Relaxed structures: Al(001) on LiF(110) (rock salt structure)

The metal film is strained to fit the substrate, and the learned potential PET-MAD placed it. DFT then relaxed the substrate's upper half and the film's two nearest planes, with the rest of the film rigid.

The interface (36 Al, 36 F and 36 Li atoms), relaxed in r2SCAN+rVV10:
108
Lattice="-8.4285 0 0 -2.8095 -7.9465 0 0 0 27.0522" pbc="T T F"
F -8.432 -5.959 5.5
F -5.622 -5.959 5.5
F -2.813 -5.959 5.5
F -8.432 -1.986 5.5
F -5.622 -1.986 5.5
F -2.813 -1.986 5.5
Li -8.429 -3.98 5.62
Li -5.62 -3.98 5.62
Li -2.81 -3.98 5.62
Li -8.429 -0.006 5.62
Li -5.62 -0.006 5.62
Li -2.81 -0.006 5.62
Li -9.837 -5.962 6.802
Li -7.028 -5.962 6.802
Li -4.218 -5.962 6.802
Li -7.028 -1.989 6.802
Li -4.218 -1.989 6.802
Li -1.409 -1.989 6.802
F -9.836 -7.945 6.854
F -7.026 -7.945 6.854
F -4.217 -7.945 6.854
F -7.026 -3.972 6.854
F -4.217 -3.972 6.854
F -1.407 -3.972 6.854
F -8.428 -5.96 8.313
F -5.619 -5.96 8.313
F -2.809 -5.96 8.313
Li -8.428 -3.973 8.313
Li -5.619 -3.973 8.313
Li -2.809 -3.973 8.313
F -8.428 -1.987 8.313
F -5.619 -1.987 8.313
F -2.809 -1.987 8.313
Li -5.619 0 8.313
Li -2.809 0 8.313
Li 0 0 8.313
F -9.827 -3.979 9.65
F -9.822 -7.94 9.652
F -4.215 -7.941 9.733
Li -9.835 -5.962 9.678
Li -7.019 -5.97 9.695
Li -4.205 -5.959 9.683
F -7.017 -3.98 9.737
F -4.223 -3.977 9.654
Li -7.026 -1.973 9.676
Li -4.207 -1.99 9.664
Li -1.396 -1.989 9.68
F -4.199 0 9.733
Li -11.203 -7.923 11.14
Li -8.423 -7.931 11.112
F -2.838 -5.981 11.112
Li -8.445 -3.982 11.129
Li -5.633 -3.96 11.126
Li -2.802 -4.008 11.094
F -8.419 -1.976 11.124
F -5.619 -1.975 11.114
F -2.777 -1.963 11.12
F -8.353 -5.964 11.158
F -5.638 -5.992 11.228
Li -2.754 -0.016 11.19
F -9.791 -7.886 12.326
F -9.843 -4.036 12.308
F -4.231 -3.955 12.302
Li -1.383 -2.191 12.434
Li -4.192 -2.132 12.355
Li -7.009 -1.785 12.424
Li -9.834 -5.957 12.483
Li -7.039 -5.967 12.534
Li -4.176 -5.781 12.49
F -4.137 -0.133 12.644
F -7.125 -3.848 12.666
F -1.29 -0.066 12.685
Al -7.368 -3.727 14.612
Al -4.021 -0.314 14.587
Al -1.111 -0.079 14.639
Al -5.602 -5.78 15.122
Al -4.572 -2.946 15.087
Al -8.535 -6.219 15.305
Al -2.815 -5.465 15.315
Al -1.683 -2.807 15.26
Al -6.837 -1.072 15.283
Al -2.59 -1.046 17.153
Al -10.356 -7.223 17.303
Al -9.414 -4.56 17.334
Al -6.032 -2.826 17.338
Al -8.52 -1.913 17.324
Al -5.054 -0.197 17.279
Al -4.407 -6.386 17.392
Al -6.94 -5.474 17.397
Al -3.491 -3.696 17.395
Al -6.147 -7.23 19.407
Al -8.644 -6.347 19.407
Al -2.713 -5.464 19.407
Al -5.21 -4.581 19.407
Al -7.707 -3.698 19.407
Al -1.776 -2.815 19.407
Al -4.274 -1.932 19.407
Al -6.771 -1.049 19.407
Al -0.84 -0.166 19.407
Al -10.361 -7.23 21.401
Al -4.43 -6.347 21.401
Al -6.927 -5.464 21.401
Al -9.424 -4.581 21.401
Al -3.493 -3.698 21.401
Al -5.99 -2.815 21.401
Al -8.488 -1.932 21.401
Al -2.557 -1.049 21.401
Al -5.054 -0.166 21.401

The strained film alone (36 Al atoms), relaxed in r2SCAN+rVV10:
36
Lattice="-8.4285 0 0 -2.8095 -7.9465 0 0 0 27.0522" pbc="T T F"
Al -5.681 -5.923 14.943
Al -3.817 -0.605 14.934
Al -4.74 -3.243 14.957
Al -8.545 -6.387 15.233
Al -2.822 -5.427 15.233
Al -7.59 -3.738 15.239
Al -1.869 -2.795 15.237
Al -6.673 -1.089 15.232
Al -0.946 -0.138 15.255
Al -10.361 -7.23 17.292
Al -9.425 -4.585 17.298
Al -8.487 -1.932 17.296
Al -5.058 -0.169 17.348
Al -4.432 -6.353 17.353
Al -6.927 -5.468 17.352
Al -3.495 -3.708 17.353
Al -5.993 -2.817 17.355
Al -2.559 -1.063 17.359
Al -6.147 -7.23 19.407
Al -8.644 -6.347 19.407
Al -2.713 -5.464 19.407
Al -5.21 -4.581 19.407
Al -7.707 -3.698 19.407
Al -1.776 -2.815 19.407
Al -4.274 -1.932 19.407
Al -6.771 -1.049 19.407
Al -0.84 -0.166 19.407
Al -10.361 -7.23 21.401
Al -4.43 -6.347 21.401
Al -6.927 -5.464 21.401
Al -9.424 -4.581 21.401
Al -3.493 -3.698 21.401
Al -5.99 -2.815 21.401
Al -8.488 -1.932 21.401
Al -2.557 -1.049 21.401
Al -5.054 -0.166 21.401

The substrate's slab alone (36 F and 36 Li atoms), relaxed in r2SCAN+rVV10:
72
Lattice="-8.4285 0 0 -2.8095 -7.9465 0 0 0 27.0522" pbc="T T F"
F -8.432 -5.959 5.5
F -5.622 -5.959 5.5
F -2.813 -5.959 5.5
F -8.432 -1.986 5.5
F -5.622 -1.986 5.5
F -2.813 -1.986 5.5
Li -8.429 -3.98 5.62
Li -5.62 -3.98 5.62
Li -2.81 -3.98 5.62
Li -8.429 -0.006 5.62
Li -5.62 -0.006 5.62
Li -2.81 -0.006 5.62
Li -9.837 -5.962 6.802
Li -7.028 -5.962 6.802
Li -4.218 -5.962 6.802
Li -7.028 -1.989 6.802
Li -4.218 -1.989 6.802
Li -1.409 -1.989 6.802
F -9.836 -7.945 6.854
F -7.026 -7.945 6.854
F -4.217 -7.945 6.854
F -7.026 -3.972 6.854
F -4.217 -3.972 6.854
F -1.407 -3.972 6.854
F -8.428 -5.96 8.313
F -5.619 -5.96 8.313
F -2.809 -5.96 8.313
Li -8.428 -3.973 8.313
Li -5.619 -3.973 8.313
Li -2.809 -3.973 8.313
F -8.428 -1.987 8.313
F -5.619 -1.987 8.313
F -2.809 -1.987 8.313
Li -5.619 0 8.313
Li -2.809 0 8.313
Li 0 0 8.313
Li -9.835 -5.96 9.657
Li -7.026 -5.96 9.657
Li -4.216 -5.96 9.657
F -7.026 -3.973 9.681
F -4.216 -3.973 9.681
F -1.407 -3.973 9.681
Li -7.026 -1.987 9.657
Li -4.216 -1.987 9.657
Li -1.407 -1.987 9.657
F -7.026 0 9.681
F -4.216 0 9.681
F -1.407 0 9.681
F -8.431 -5.96 11.12
F -5.622 -5.96 11.12
F -2.813 -5.96 11.12
F -8.431 -1.987 11.12
F -5.622 -1.987 11.12
F -2.813 -1.987 11.12
Li -8.432 -3.974 11.184
Li -5.622 -3.974 11.184
Li -2.813 -3.974 11.184
Li -5.622 -0.001 11.184
Li -2.813 -0.001 11.184
Li -0.003 -0.001 11.184
Li -9.837 -5.961 12.353
Li -7.027 -5.961 12.353
Li -4.218 -5.961 12.353
Li -7.027 -1.987 12.353
Li -4.218 -1.987 12.353
Li -1.408 -1.987 12.353
F -7.027 -3.974 12.469
F -4.218 -3.974 12.469
F -1.408 -3.974 12.469
F -7.027 -0.001 12.469
F -4.218 -0.001 12.469
F -1.408 -0.001 12.469

The strained film alone (36 Al atoms), relaxed in r2SCAN+rVV10:
36
Lattice="-8.4285 0 0 -2.8095 -7.9465 0 0 0 27.0522" pbc="T T F"
Al -6.423 -7.466 14.613
Al -8.92 -6.583 14.613
Al -2.989 -5.7 14.613
Al -5.486 -4.817 14.613
Al -7.984 -3.934 14.613
Al -2.053 -3.051 14.613
Al -4.55 -2.168 14.613
Al -7.047 -1.285 14.613
Al -1.116 -0.402 14.613
Al -10.637 -7.465 16.68
Al -4.706 -6.582 16.68
Al -7.203 -5.699 16.68
Al -9.7 -4.816 16.68
Al -3.769 -3.933 16.68
Al -6.267 -3.05 16.68
Al -8.764 -2.167 16.68
Al -2.833 -1.285 16.68
Al -5.33 -0.402 16.68
Al -6.421 -7.464 18.765
Al -8.918 -6.581 18.765
Al -2.987 -5.698 18.765
Al -5.484 -4.815 18.765
Al -7.982 -3.932 18.765
Al -2.05 -3.049 18.765
Al -4.548 -2.166 18.765
Al -7.045 -1.283 18.765
Al -1.114 -0.4 18.765
Al -10.635 -7.464 20.76
Al -4.704 -6.581 20.76
Al -7.201 -5.698 20.76
Al -9.698 -4.815 20.76
Al -3.767 -3.932 20.76
Al -6.265 -3.049 20.76
Al -8.762 -2.166 20.76
Al -2.831 -1.283 20.76
Al -5.328 -0.4 20.76
